Relaxed structures from a DFT study of an O vacancy near the interface of SiO2 on the polar faces of Al0.25Ga0.75N

They can include metastable forms and reference structures, such as a clean host or a free molecule. Learned potentials proposed many of the starting structures, and made any amorphous part.

A reaction's end (Al20Ga59H7N75O72Si33, charge +1), relaxed in HSE06:
266
Lattice="11.4786 0 0 -0.4415 11.4701 0 0.8757 -0.6175 24.9292" pbc="T T T"
N 8.498 7.172 0.504
N 2.308 8.832 0.459
N 4.629 11.061 0.602
N 9.41 4.153 0.699
N 3.301 5.71 0.734
N 0.169 6.44 0.723
N 5.427 7.929 0.704
N 6.246 4.887 0.759
N 1.889 0.409 0.879
N 10.377 1.129 0.945
N 7.23 1.9 0.884
N 1.041 3.387 0.866
N 10.762 9.559 0.858
N 7.788 10.32 0.865
N 4.141 2.688 0.967
Ga 10.301 7.707 1.243
Ga 4.099 9.297 1.225
Ga 3.751 0.842 1.325
Ga 8.035 5.401 1.261
Ga 1.929 7.028 1.277
Ga 7.225 8.509 1.318
Al 1.061 10.059 1.288
Ga 6.797 0.082 1.363
Ga 9.019 2.389 1.418
Ga 2.795 3.966 1.437
Ga 11.161 4.693 1.351
Al 5.026 6.167 1.386
Al 9.494 10.851 1.447
Al 0.599 1.648 1.468
Ga 5.915 3.165 1.512
N 10.282 7.715 3.224
N 4.114 9.224 3.23
N 1.11 9.978 3.209
N 6.782 0.085 3.315
N 3.735 0.85 3.299
N 0.634 1.639 3.333
N 11.177 4.686 3.299
N 8.043 5.444 3.252
N 5.015 6.213 3.288
N 1.98 7.009 3.266
N 7.168 8.48 3.268
N 9.452 10.79 3.322
N 8.982 2.401 3.363
N 5.918 3.201 3.425
N 2.816 3.992 3.373
Ga 1.958 0.323 3.878
Ga 10.332 1.119 3.933
Ga 9.399 4.205 3.931
Al 6.329 4.971 3.926
Al 3.27 5.745 3.911
Ga 0.173 6.476 3.878
Ga 8.521 7.216 3.897
Al 5.431 7.984 3.865
Al 2.392 8.754 3.885
Ga 10.79 9.496 3.862
Ga 7.668 10.271 3.918
Ga 4.582 11.016 3.921
Ga 7.219 1.869 3.974
Ga 4.131 2.651 3.95
Ga 1.037 3.432 3.951
N 1.946 0.335 5.828
N 6.337 4.966 5.827
N 3.242 5.751 5.818
N 5.423 8.021 5.778
N 2.412 8.733 5.816
N 10.782 9.507 5.814
N 10.326 1.107 5.874
N 7.203 1.835 5.913
N 4.126 2.644 5.894
N 1.003 3.438 5.887
N 9.45 4.207 5.882
N 0.194 6.444 5.86
N 8.531 7.237 5.856
N 7.632 10.305 5.881
N 4.608 11.004 5.891
Ga 2.791 3.953 6.447
Al 1.937 6.976 6.418
Ga 10.312 7.738 6.45
Al 4.152 9.249 6.441
Ga 1.063 10.026 6.444
Ga 9.44 10.775 6.444
Al 6.775 0.085 6.483
Ga 3.708 0.835 6.471
Ga 0.624 1.616 6.467
Ga 8.991 2.392 6.459
Ga 5.909 3.179 6.488
Al 11.19 4.689 6.455
Ga 8.091 5.454 6.519
Ga 5.022 6.243 6.491
Ga 7.181 8.502 6.483
N 11.187 4.656 8.349
N 1.94 6.953 8.331
N 6.772 0.109 8.388
N 3.68 0.876 8.433
N 0.655 1.57 8.42
N 8.99 2.377 8.388
N 2.824 3.91 8.386
N 10.285 7.764 8.403
N 4.189 9.225 8.358
N 1.073 10.084 8.416
N 9.449 10.759 8.391
N 5.881 3.216 8.452
N 8.052 5.427 8.486
N 5.074 6.238 8.491
N 7.14 8.474 8.452
Al 4.129 2.666 8.927
Ga 0.124 6.456 8.918
Ga 2.394 8.759 8.896
Al 1.963 0.357 9.027
Ga 10.317 1.094 8.967
Ga 7.228 1.907 9.034
Ga 1.049 3.384 9.016
Ga 9.428 4.145 9.036
Ga 3.293 5.673 9.012
Ga 7.663 10.273 8.982
Ga 4.57 11.033 9.006
Al 6.326 4.942 9.125
Ga 8.518 7.237 9.077
Al 5.431 8 9.134
Ga 10.789 9.526 9.061
N 4.1 2.712 10.769
N 2.37 8.684 10.836
N 10.312 1.097 10.885
N 0.164 6.482 10.852
N 7.692 10.281 10.903
N 1.994 0.372 10.983
N 7.289 1.913 11.008
N 1.011 3.307 10.968
N 9.454 4.078 10.982
N 3.217 5.714 11.002
N 8.534 7.24 11.02
N 4.537 11.015 11.003
N 6.319 4.923 11.096
Al 1.893 6.948 11.127
N 5.348 8.072 11.133
N 10.837 9.556 11.082
Ga 6.794 0.1 11.495
Ga 3.797 0.982 11.458
Al 0.576 1.537 11.521
Ga 11.237 4.673 11.494
Ga 9.43 10.799 11.512
Al 9.063 2.327 11.621
Ga 5.827 3.072 11.575
Ga 2.77 3.886 11.632
Ga 8.155 5.412 11.608
Al 3.948 9.326 11.636
Ga 1.19 10.035 11.56
Ga 10.329 7.727 11.696
Ga 7.214 8.536 11.662
Ga 4.976 6.216 11.788
O 5.063 2.019 13.042
O 2.669 9.738 13.093
O 11.721 1.031 13.16
H 2.803 3.788 13.159
H 10.466 7.743 13.238
O 6.934 -0.028 13.272
O 11.428 5.177 13.254
O 8.706 5.357 13.353
O 7.516 8.937 13.431
O 4.983 6.064 13.622
O 9.06 11.077 13.647
Si 10.225 1.161 13.781
Si 7.479 10.43 14.007
Si 10.107 5.408 14.091
H 9.479 3.284 14.422
Si 5.175 2.298 14.644
O 3.292 7.731 14.637
Si 2.997 9.306 14.675
O 6.347 3.456 14.774
O 4.365 10.108 14.903
O 10.04 3.888 14.963
Si 4.143 6.386 14.954
O 3.701 2.736 15.164
O 2.99 5.261 15.222
O 10.166 6.457 15.302
O 10.535 1.491 15.378
O 6.911 10.503 15.53
O 5.611 1.056 15.567
O 1.093 3.319 15.589
Si 2.66 3.792 15.797
O 1.874 9.554 15.811
Si 5.368 10.95 15.847
Si 11.07 2.905 15.948
O 7.745 5.602 15.882
Si 7.06 4.115 16.076
O 5.041 6.587 16.33
Si 8.931 6.659 16.334
O 8.657 8.257 16.495
O 10.92 9.658 16.643
O 8.119 3.053 16.683
O 5.891 4.288 17.169
Si 0.968 9.395 17.163
Si 9.474 9.395 17.342
O 4.905 10.583 17.34
O 2.846 3.82 17.375
O 10.574 3.159 17.456
O 8.598 10.736 17.596
Si 5.54 5.786 17.682
O 9.419 6.172 17.785
O 1.064 7.937 17.911
Si 9.032 2.993 18.032
O 1.431 10.541 18.229
O 6.874 6.28 18.511
Si 3.067 4.612 18.749
O 4.318 5.647 18.707
O 8.915 1.591 18.78
O 9.852 8.916 18.84
Si 5.378 -0.451 18.899
Si 8.474 0.048 18.922
O 8.533 4.155 19.047
O 1.774 5.544 19.013
Si 8.377 5.775 18.961
O 6.904 -0.032 19.147
O 4.48 0.886 19.102
Si 1.358 7.083 19.29
Si 1.691 -0.38 19.761
O 3.381 3.418 19.772
O 4.465 9.729 19.78
O 2.096 1.172 19.959
O 2.599 7.823 20.004
Si 3.581 1.846 20.072
Si 9.94 9.846 20.177
O 8.67 10.825 20.233
O 11.201 10.84 20.181
O 8.874 6.475 20.313
O 11.542 6.933 20.272
Si 3.282 9.106 20.714
O 2.165 10.269 20.799
Si 10.155 7.135 21.071
O 9.976 8.726 21.317
O 4.348 1.893 21.485
O 5.794 -0.248 22.101
O 3.648 8.65 22.231
Si 5.246 1.168 22.596
O 10.091 6.472 22.571
O 5.369 4.212 23.233
O 6.145 8.639 23.183
O 11.48 4.295 23.298
O 1.577 7.307 23.259
O 10.221 1.923 23.393
O 6.436 1.95 23.372
O 8.789 4.106 23.402
O 2.77 4.698 23.359
O 7.4 6.257 23.414
O 1.554 0.865 23.521
Ga 6.028 10.38 23.538
O 8.213 -0.566 23.592
O 4.678 6.619 23.565
O 8.729 8.328 23.598
Si 2.723 8.372 23.558
O 10.342 10.343 23.647
O 4.13 0.669 23.736
Ga 7.026 3.72 23.737
Ga 1.211 5.568 23.698
Si 8.954 6.743 23.698
O 2.041 9.859 23.684
Si 10.22 3.465 23.811
Ga 11.287 0.589 23.894
Si 4.217 5.079 23.862
Si 6.154 7.238 23.858
Si 2.731 -0.058 24.05
Si 8.871 9.853 24.026
H 8.071 1.253 24.79
H 1.945 2.75 24.772
H 11.582 9.041 24.768
H 5.11 2.104 24.883
